Relaxed structures from a DFT study of Si on C's site in SiC (P63mc); 4H polytype

They can include metastable forms, forms that only their symmetry keeps from distorting, and reference structures, such as a clean host or a free molecule. Many lattices were held, and may come from another functional. Learned potentials proposed many of the starting structures, and made any amorphous part.

A supercell with the defect (79 C and 81 Si atoms, charge +1, net moment 1 μB), relaxed in r2SCAN:
160
Lattice="-6.1558 10.6622 0 7.6948 -2.6655 -10.0772 -12.3116 -5.3311 0" pbc="T T T"
Si 0.002 -5.331 -10.075
Si -3.077 -0.002 -10.076
Si 1.542 2.67 -10.075
C -6.179 -5.311 -8.193
C -3.038 -5.284 -8.189
C -7.701 -2.67 -8.195
C -4.618 -2.667 -8.189
C 1.508 -2.662 -8.192
C 4.53 -2.666 -8.192
C -1.533 -2.646 -8.193
C -9.222 -0.031 -8.192
C -6.151 0 -8.187
C -3.078 -0.006 -8.189
C 0.003 0.007 -8.192
C 3.076 0.001 -8.188
Si -10.79 2.646 -8.227
C -1.543 2.643 -8.193
C -7.614 2.674 -8.186
C -4.588 2.666 -8.19
C 1.541 2.671 -8.187
C -6.152 5.335 -8.186
C -3.088 5.328 -8.189
C -0.039 5.273 -8.191
Si -3.057 -3.51 -7.555
Si -0.011 -3.55 -7.558
Si -4.613 -0.888 -7.558
Si -1.534 -0.877 -7.56
Si 1.532 -0.887 -7.562
Si -6.098 1.78 -7.552
Si -3.07 1.766 -7.558
Si 0.002 1.778 -7.561
Si 3.071 1.776 -7.557
Si -4.617 4.44 -7.556
Si -1.568 4.404 -7.56
Si -3.136 7.106 -7.56
Si -6.166 -3.524 -7.549
Si -7.673 -0.907 -7.549
Si 4.6 -0.896 -7.545
Si 1.528 4.443 -7.544
Si -7.674 4.451 -7.539
Si -0.235 6.99 -7.459
Si -4.594 -5.958 -7.441
Si -8.992 1.683 -7.446
C -7.692 -6.226 -5.656
C -9.236 -3.553 -5.665
C -6.161 -3.552 -5.66
C -3.08 -3.549 -5.665
C -10.776 -0.877 -5.656
C -7.694 -0.892 -5.66
C -4.622 -0.893 -5.669
C -1.54 -0.886 -5.669
C 1.538 -0.889 -5.669
C -6.145 1.777 -5.658
C -3.078 1.773 -5.666
C 0 1.78 -5.669
C -4.619 4.441 -5.661
C -1.548 4.438 -5.667
C -6.162 7.108 -5.665
C -3.089 7.106 -5.666
C -12.356 1.756 -5.597
C -9.192 1.763 -5.599
C -7.694 4.442 -5.648
C -10.769 4.484 -5.603
Si -3.083 -0.004 -5.051
Si 0 0.002 -5.051
Si -6.175 -5.32 -5.006
Si -7.701 -2.668 -5.031
Si -4.619 -2.664 -5.034
Si -1.541 -2.662 -5.047
Si -9.23 -0.018 -5.007
Si -6.153 -0.001 -5.034
Si 3.078 -0.003 -5.048
Si -10.78 2.658 -5.039
Si -7.667 2.673 -5
Si -4.608 2.666 -5.034
Si -1.541 2.665 -5.049
Si 1.537 2.671 -5.048
Si -9.213 5.347 -5.003
Si -6.151 5.335 -5.034
Si -3.082 5.33 -5.038
Si -0.015 5.312 -5.009
Si -4.621 7.996 -5.048
Si -1.566 7.995 -5.006
C -9.224 -5.336 -3.168
C -10.771 -2.654 -3.167
C -3.093 -0.007 -3.171
C -0.001 0 -3.159
C -10.773 2.664 -3.152
C -1.54 2.674 -3.168
C -7.706 7.99 -3.168
C -4.61 7.991 -3.167
C -7.696 -2.667 -3.147
C -4.62 -2.668 -3.15
C -12.315 -0.009 -3.132
C -9.233 -0.005 -3.133
C -6.159 -0.002 -3.149
C -13.86 2.667 -3.129
C -7.684 2.67 -3.128
C -4.615 2.666 -3.148
C -12.315 5.332 -3.133
C -9.227 5.333 -3.131
C -6.153 5.333 -3.147
C -3.077 5.331 -3.15
Si -10.747 -4.429 -2.57
Si -1.567 0.899 -2.572
Si -6.158 8.857 -2.57
Si -7.696 -4.442 -2.513
Si -12.311 -1.784 -2.521
Si -9.232 -1.779 -2.513
Si -6.157 -1.778 -2.517
Si -3.08 -1.778 -2.528
Si -13.854 0.886 -2.512
Si -10.775 0.885 -2.513
Si -7.692 0.888 -2.512
Si -4.621 0.888 -2.522
Si -15.395 3.557 -2.519
Si -12.313 3.552 -2.511
Si -9.231 3.552 -2.512
Si -6.147 3.559 -2.508
Si -3.077 3.555 -2.523
Si -10.771 6.221 -2.511
Si -7.689 6.219 -2.513
Si -4.614 6.219 -2.522
C -10.73 -4.42 -0.694
C -1.581 0.908 -0.696
C -6.158 8.84 -0.694
C -12.31 -1.782 -0.624
C -9.23 -1.774 -0.621
C -6.157 -1.777 -0.623
C -13.85 0.888 -0.619
C -10.774 0.888 -0.622
C -7.695 0.892 -0.623
C -4.624 0.889 -0.627
C -15.39 3.557 -0.622
C -12.309 3.553 -0.62
C -9.234 3.551 -0.623
C -6.15 3.559 -0.617
C -3.076 3.555 -0.626
C -13.844 6.22 -0.621
C -10.769 6.22 -0.622
C -7.693 6.217 -0.622
C -4.613 6.221 -0.626
C -9.236 8.884 -0.63
Si 0.002 0.003 -0.303
Si -10.768 -2.661 -0.014
Si -12.312 -0.001 -0.003
Si -9.232 0.005 -0.003
Si -6.163 0 -0.002
Si -3.091 -0.005 -0.011
Si -13.848 2.666 -0.001
Si -7.692 2.668 -0.001
Si -4.616 2.665 0
Si -1.538 2.666 -0.019
Si -15.378 5.332 -0.009
Si -12.304 5.331 -0.001
Si -9.234 5.326 -0.002
Si -3.077 5.331 -0.007
Si -10.777 7.995 -0.001
Si -7.704 7.992 -0.01
Si -4.614 7.998 -0.015

A supercell with the defect (47 C and 49 Si atoms, charge +1, net moment 1 μB), relaxed in r2SCAN:
96
Lattice="9.2337 5.3311 0 -9.2337 5.3311 0 0 5.3311 10.0772" pbc="T T T"
Si -1.522 2.648 1.849
C 1.615 2.664 1.887
C -6.153 5.328 1.891
C 3.072 5.328 1.892
C 6.142 5.299 1.884
C -3.117 5.382 1.887
C 0.02 5.354 1.884
C -4.606 8.002 1.88
C -1.541 8.001 1.89
C 1.534 7.982 1.88
C 4.545 8.002 1.888
C 0.037 10.598 1.887
Si -4.631 4.446 2.535
Si 1.545 4.432 2.534
Si 4.591 4.425 2.526
Si -6.116 7.104 2.523
Si 0.002 7.14 2.526
Si 3.035 7.097 2.524
Si -3.09 7.151 2.524
Si 1.561 9.74 2.523
Si -1.531 9.777 2.533
Si 0.222 1.654 2.615
Si -1.567 4.702 2.628
Si 5.917 7.01 2.63
C 1.54 4.433 4.42
C -6.149 7.102 4.413
C -3.079 7.113 4.414
C 0.002 7.11 4.413
C 3.075 7.1 4.413
C -4.62 9.768 4.415
C -1.537 9.779 4.421
C 1.545 9.764 4.415
C 4.616 9.768 4.422
C -1.543 4.481 4.467
C 6.117 7.094 4.471
C 0.041 12.418 4.474
Si 3.078 5.328 5.045
Si -4.622 7.992 5.039
Si -1.539 7.998 5.038
Si 1.545 7.992 5.039
Si 7.702 7.991 5.032
Si 3.077 10.66 5.045
Si -3.101 5.343 5.061
Si 0.023 5.34 5.057
Si -7.673 7.994 5.07
Si 4.594 8.001 5.073
Si -3.083 10.647 5.058
Si 0.011 10.649 5.06
C 0.015 5.327 6.923
C -4.629 7.992 6.914
C -1.54 7.995 6.925
C 1.55 7.99 6.914
C 4.608 8.001 6.944
C -6.154 10.662 6.929
C -3.081 10.668 6.924
C 0.002 10.665 6.927
C 3.074 10.663 6.929
C 6.138 10.66 6.927
C -1.54 13.329 6.919
C 1.547 13.331 6.943
Si -1.539 6.193 7.513
Si -3.106 8.897 7.517
Si 0.026 8.894 7.517
Si 1.544 6.222 7.559
Si -6.156 8.89 7.563
Si 3.074 8.891 7.563
Si 6.153 8.885 7.556
Si -4.622 11.554 7.56
Si -1.54 11.551 7.552
Si 1.54 11.553 7.56
Si 4.608 11.554 7.559
Si 0.002 14.214 7.556
C -1.538 6.178 9.387
C -3.12 8.91 9.388
C 0.04 8.906 9.388
C -1.541 11.555 9.45
C -0.001 14.215 9.449
C 1.541 6.222 9.453
C -6.16 8.89 9.455
C 3.079 8.89 9.454
C 6.156 8.887 9.45
C -4.621 11.556 9.453
C 1.539 11.553 9.453
C 4.611 11.555 9.455
Si -1.541 8.002 9.775
Si -4.626 7.997 10.065
Si 1.548 7.994 10.068
Si 4.618 8.001 10.066
Si -9.226 10.659 10.065
Si -6.154 10.663 10.076
Si -3.082 10.671 10.06
Si -0.002 10.666 10.057
Si 3.074 10.662 10.076
Si 6.151 10.665 10.059
Si -1.539 13.333 10.071
Si 1.537 13.328 10.067

A supercell with the defect (79 C and 81 Si atoms, charge +1, net moment 1 μB), relaxed in PBEsol:
160
Lattice="-6.1558 10.6622 0 7.6948 -2.6655 -10.0772 -12.3116 -5.3311 0" pbc="T T T"
Si 0.002 -5.331 -10.074
Si -3.077 -0.002 -10.076
Si 1.542 2.67 -10.075
C -6.182 -5.308 -8.194
C -3.036 -5.284 -8.19
C -7.702 -2.67 -8.195
C -4.619 -2.668 -8.19
C 1.506 -2.661 -8.193
C 4.529 -2.664 -8.193
C -1.533 -2.645 -8.193
C -9.221 -0.034 -8.193
C -6.151 0.001 -8.187
C -3.079 -0.007 -8.189
C 0.003 0.008 -8.192
C 3.076 0.001 -8.187
Si -10.788 2.647 -8.227
C -1.542 2.641 -8.193
C -7.612 2.675 -8.187
C -4.585 2.667 -8.191
C 1.541 2.673 -8.186
C -6.152 5.335 -8.185
C -3.087 5.329 -8.189
C -0.038 5.272 -8.193
Si -0.013 -3.55 -7.558
Si -3.058 -3.51 -7.556
Si -4.614 -0.889 -7.559
Si -1.533 -0.876 -7.56
Si 1.532 -0.887 -7.562
Si -6.096 1.78 -7.552
Si -3.069 1.766 -7.558
Si 0.003 1.779 -7.561
Si 3.071 1.776 -7.557
Si -4.617 4.44 -7.555
Si -1.569 4.403 -7.56
Si -3.137 7.107 -7.56
Si -6.167 -3.524 -7.549
Si -7.673 -0.907 -7.55
Si 4.601 -0.895 -7.545
Si 1.529 4.445 -7.545
Si -7.675 4.45 -7.539
Si -0.24 6.988 -7.455
Si -4.596 -5.953 -7.441
Si -8.989 1.679 -7.445
C -7.692 -6.227 -5.656
C -9.236 -3.553 -5.665
C -6.162 -3.553 -5.66
C -3.081 -3.55 -5.667
C -10.777 -0.876 -5.656
C -7.695 -0.891 -5.66
C -4.623 -0.894 -5.67
C -1.54 -0.886 -5.669
C 1.537 -0.889 -5.669
C -6.146 1.777 -5.659
C -3.078 1.773 -5.666
C 0 1.78 -5.669
C -4.619 4.441 -5.662
C -1.547 4.439 -5.668
C -6.162 7.108 -5.666
C -3.088 7.106 -5.667
C -12.355 1.756 -5.594
C -9.193 1.763 -5.596
C -7.695 4.442 -5.648
C -10.77 4.483 -5.6
Si -3.084 -0.005 -5.052
Si 0 0.002 -5.05
Si -6.176 -5.32 -5.005
Si -7.702 -2.668 -5.031
Si -4.619 -2.665 -5.035
Si -1.542 -2.663 -5.048
Si -9.231 -0.019 -5.006
Si -6.153 -0.001 -5.035
Si 3.078 -0.003 -5.049
Si -10.779 2.658 -5.043
Si -7.666 2.673 -4.999
Si -4.608 2.666 -5.034
Si -1.541 2.665 -5.05
Si 1.537 2.672 -5.049
Si -9.213 5.347 -5.003
Si -6.151 5.334 -5.034
Si -3.082 5.33 -5.039
Si -0.015 5.311 -5.008
Si -4.62 7.996 -5.049
Si -1.566 7.996 -5.004
C -9.223 -5.336 -3.168
C -10.771 -2.653 -3.168
C -3.094 -0.008 -3.172
C -0.001 0 -3.156
C -10.773 2.664 -3.153
C -1.54 2.675 -3.169
C -7.707 7.989 -3.169
C -4.609 7.991 -3.168
C -7.696 -2.667 -3.147
C -4.621 -2.669 -3.149
C -12.315 -0.009 -3.13
C -9.234 -0.005 -3.131
C -6.159 -0.002 -3.149
C -13.86 2.668 -3.127
C -7.683 2.67 -3.126
C -4.615 2.666 -3.147
C -12.315 5.332 -3.131
C -9.227 5.333 -3.129
C -6.153 5.332 -3.147
C -3.077 5.331 -3.15
Si -10.746 -4.429 -2.571
Si -1.569 0.899 -2.574
Si -6.158 8.856 -2.572
Si -7.696 -4.442 -2.512
Si -12.311 -1.785 -2.52
Si -9.232 -1.78 -2.512
Si -6.157 -1.778 -2.517
Si -3.08 -1.779 -2.527
Si -13.854 0.886 -2.511
Si -10.775 0.886 -2.513
Si -7.692 0.888 -2.512
Si -4.621 0.887 -2.522
Si -15.395 3.557 -2.517
Si -12.313 3.551 -2.511
Si -9.232 3.551 -2.513
Si -6.146 3.559 -2.507
Si -3.077 3.554 -2.523
Si -10.771 6.22 -2.511
Si -7.689 6.219 -2.512
Si -4.614 6.219 -2.522
C -10.727 -4.419 -0.695
C -1.584 0.909 -0.697
C -6.158 8.838 -0.695
C -12.31 -1.782 -0.624
C -9.23 -1.775 -0.62
C -6.157 -1.777 -0.624
C -13.85 0.888 -0.619
C -10.774 0.888 -0.622
C -7.694 0.892 -0.624
C -4.624 0.889 -0.627
C -15.39 3.558 -0.622
C -12.309 3.553 -0.62
C -9.234 3.551 -0.623
C -6.15 3.559 -0.616
C -3.076 3.555 -0.626
C -13.844 6.22 -0.62
C -10.768 6.22 -0.622
C -7.693 6.217 -0.621
C -4.613 6.221 -0.626
C -9.236 8.884 -0.63
Si 0.003 0.004 -0.312
Si -10.768 -2.662 -0.012
Si -12.312 -0.001 -0.004
Si -9.232 0.005 -0.004
Si -6.163 0 -0.002
Si -3.09 -0.004 -0.01
Si -13.849 2.666 -0.001
Si -7.692 2.669 -0.002
Si -4.615 2.665 0
Si -1.538 2.666 -0.017
Si -15.379 5.332 -0.007
Si -12.303 5.331 -0.001
Si -9.233 5.326 -0.002
Si -3.077 5.331 -0.008
Si -10.776 7.996 -0.001
Si -7.703 7.994 -0.009
Si -4.614 7.999 -0.014

A supercell with the defect (79 C and 81 Si atoms, charge +1, net moment 1 μB), relaxed in RPBE:
160
Lattice="-6.1558 10.6622 0 7.6948 -2.6655 -10.0772 -12.3116 -5.3311 0" pbc="T T T"
Si 0.002 -5.331 -10.075
Si -3.077 -0.002 -10.076
Si 1.542 2.67 -10.075
C -6.182 -5.309 -8.194
C -3.036 -5.285 -8.191
C -7.702 -2.67 -8.195
C -4.619 -2.668 -8.19
C 1.506 -2.661 -8.193
C 4.53 -2.664 -8.193
C -1.533 -2.645 -8.193
C -9.222 -0.034 -8.193
C -6.151 0.001 -8.187
C -3.079 -0.006 -8.189
C 0.003 0.007 -8.192
C 3.076 0.001 -8.187
Si -10.788 2.647 -8.227
C -1.542 2.642 -8.193
C -7.613 2.675 -8.188
C -4.586 2.667 -8.191
C 1.541 2.672 -8.186
C -6.152 5.335 -8.185
C -3.087 5.329 -8.189
C -0.038 5.272 -8.193
Si -0.012 -3.55 -7.558
Si -3.058 -3.51 -7.555
Si -4.614 -0.889 -7.558
Si -1.534 -0.876 -7.56
Si 1.532 -0.887 -7.562
Si -6.097 1.779 -7.552
Si -3.069 1.766 -7.558
Si 0.003 1.779 -7.561
Si 3.071 1.776 -7.556
Si -4.617 4.44 -7.555
Si -1.569 4.404 -7.559
Si -3.136 7.106 -7.559
Si -6.166 -3.525 -7.549
Si -7.673 -0.907 -7.549
Si 4.601 -0.895 -7.545
Si 1.529 4.445 -7.544
Si -7.675 4.45 -7.539
Si -0.238 6.989 -7.456
Si -4.596 -5.955 -7.441
Si -8.99 1.68 -7.445
C -7.692 -6.227 -5.657
C -9.236 -3.553 -5.665
C -6.162 -3.553 -5.66
C -3.081 -3.55 -5.666
C -10.777 -0.876 -5.656
C -7.694 -0.891 -5.66
C -4.623 -0.894 -5.669
C -1.54 -0.886 -5.669
C 1.537 -0.889 -5.669
C -6.146 1.777 -5.659
C -3.078 1.773 -5.666
C 0 1.78 -5.669
C -4.619 4.441 -5.662
C -1.548 4.438 -5.667
C -6.162 7.108 -5.666
C -3.089 7.105 -5.667
C -12.355 1.757 -5.595
C -9.194 1.764 -5.596
C -7.695 4.442 -5.649
C -10.77 4.483 -5.6
Si -3.084 -0.005 -5.052
Si 0 0.002 -5.05
Si -6.176 -5.32 -5.005
Si -7.702 -2.668 -5.032
Si -4.619 -2.665 -5.035
Si -1.542 -2.663 -5.048
Si -9.231 -0.019 -5.007
Si -6.153 -0.001 -5.034
Si 3.078 -0.003 -5.049
Si -10.779 2.658 -5.044
Si -7.666 2.673 -4.999
Si -4.608 2.666 -5.034
Si -1.541 2.665 -5.049
Si 1.537 2.671 -5.049
Si -9.213 5.347 -5.003
Si -6.151 5.334 -5.034
Si -3.082 5.33 -5.039
Si -0.015 5.311 -5.008
Si -4.621 7.996 -5.049
Si -1.566 7.996 -5.005
C -9.223 -5.336 -3.168
C -10.771 -2.653 -3.167
C -3.094 -0.008 -3.171
C -0.001 0 -3.156
C -10.773 2.664 -3.154
C -1.54 2.675 -3.168
C -7.707 7.989 -3.168
C -4.609 7.991 -3.167
C -7.696 -2.667 -3.147
C -4.621 -2.669 -3.149
C -12.315 -0.009 -3.13
C -9.234 -0.005 -3.131
C -6.159 -0.002 -3.149
C -13.86 2.668 -3.128
C -7.684 2.67 -3.126
C -4.615 2.666 -3.147
C -12.315 5.332 -3.131
C -9.227 5.333 -3.13
C -6.153 5.332 -3.147
C -3.077 5.331 -3.15
Si -10.746 -4.429 -2.571
Si -1.568 0.899 -2.573
Si -6.158 8.856 -2.571
Si -7.696 -4.442 -2.512
Si -12.311 -1.785 -2.52
Si -9.232 -1.78 -2.512
Si -6.157 -1.778 -2.516
Si -3.08 -1.779 -2.527
Si -13.854 0.886 -2.511
Si -10.775 0.886 -2.513
Si -7.692 0.888 -2.512
Si -4.621 0.888 -2.522
Si -15.395 3.557 -2.517
Si -12.313 3.551 -2.511
Si -9.232 3.551 -2.513
Si -6.146 3.559 -2.507
Si -3.077 3.554 -2.523
Si -10.771 6.22 -2.511
Si -7.689 6.219 -2.512
Si -4.614 6.219 -2.522
C -10.727 -4.419 -0.694
C -1.584 0.909 -0.696
C -6.158 8.838 -0.694
C -12.31 -1.782 -0.624
C -9.23 -1.774 -0.62
C -6.157 -1.777 -0.624
C -13.85 0.888 -0.619
C -10.774 0.888 -0.622
C -7.695 0.892 -0.624
C -4.624 0.889 -0.627
C -15.39 3.558 -0.622
C -12.309 3.553 -0.62
C -9.234 3.551 -0.623
C -6.15 3.559 -0.616
C -3.076 3.555 -0.626
C -13.844 6.22 -0.621
C -10.768 6.22 -0.622
C -7.693 6.217 -0.621
C -4.613 6.221 -0.626
C -9.236 8.884 -0.63
Si 0.003 0.004 -0.309
Si -10.768 -2.662 -0.013
Si -12.312 -0.001 -0.004
Si -9.232 0.005 -0.004
Si -6.163 0 -0.002
Si -3.09 -0.004 -0.011
Si -13.849 2.666 -0.002
Si -7.692 2.669 -0.002
Si -4.615 2.665 0
Si -1.538 2.666 -0.018
Si -15.379 5.332 -0.008
Si -12.303 5.331 -0.001
Si -9.233 5.326 -0.002
Si -3.077 5.331 -0.008
Si -10.776 7.996 -0.001
Si -7.703 7.994 -0.009
Si -4.614 7.999 -0.014
